Relaxed point defects in WSi (P4/nmm)

Each is one defect in a periodic cell, named by the atoms that it adds and removes. Nearby atoms may have rearranged, and its site needn't be the most stable one. Unless it was free, the lattice is the bulk crystal's, which may come from another functional.

One interstitial H atom (HSi16W16), relaxed in r2SCAN with the lattice free:
33
Lattice="0 0 11.2185 6.3367 0 16.8278 0 6.3367 -16.8278" pbc="T T T"
Si 0.839 3.977 -7.748
W 2.422 5.547 -6.483
W 0.828 3.953 -4.792
Si 2.398 5.535 -3.527
Si 0.839 3.95 -2.139
W 2.401 5.547 -0.874
W 0.833 0.795 0.813
W 0.828 3.974 0.818
W 3.995 3.953 0.818
Si 2.398 2.391 2.083
Si 2.425 5.535 2.083
Si 5.58 5.54 2.061
Si 0.839 0.795 3.447
Si 3.983 3.95 3.471
W 2.401 2.38 4.736
W 5.58 5.516 4.68
W 3.995 3.974 6.427
W 0.858 0.795 6.483
Si 2.425 2.391 7.692
Si 5.58 5.536 7.716
Si 0.834 0.795 9.101
Si 3.984 0.795 9.056
Si 3.983 3.977 9.08
W 2.422 2.38 10.345
W 5.58 2.41 10.289
W 5.58 5.541 10.349
W 3.964 0.795 12.092
Si 5.58 2.391 13.325
Si 3.988 0.795 14.711
W 5.58 2.385 15.959
W 3.989 0.795 17.641
Si 5.58 2.386 18.889
H 5.58 0.795 22.409
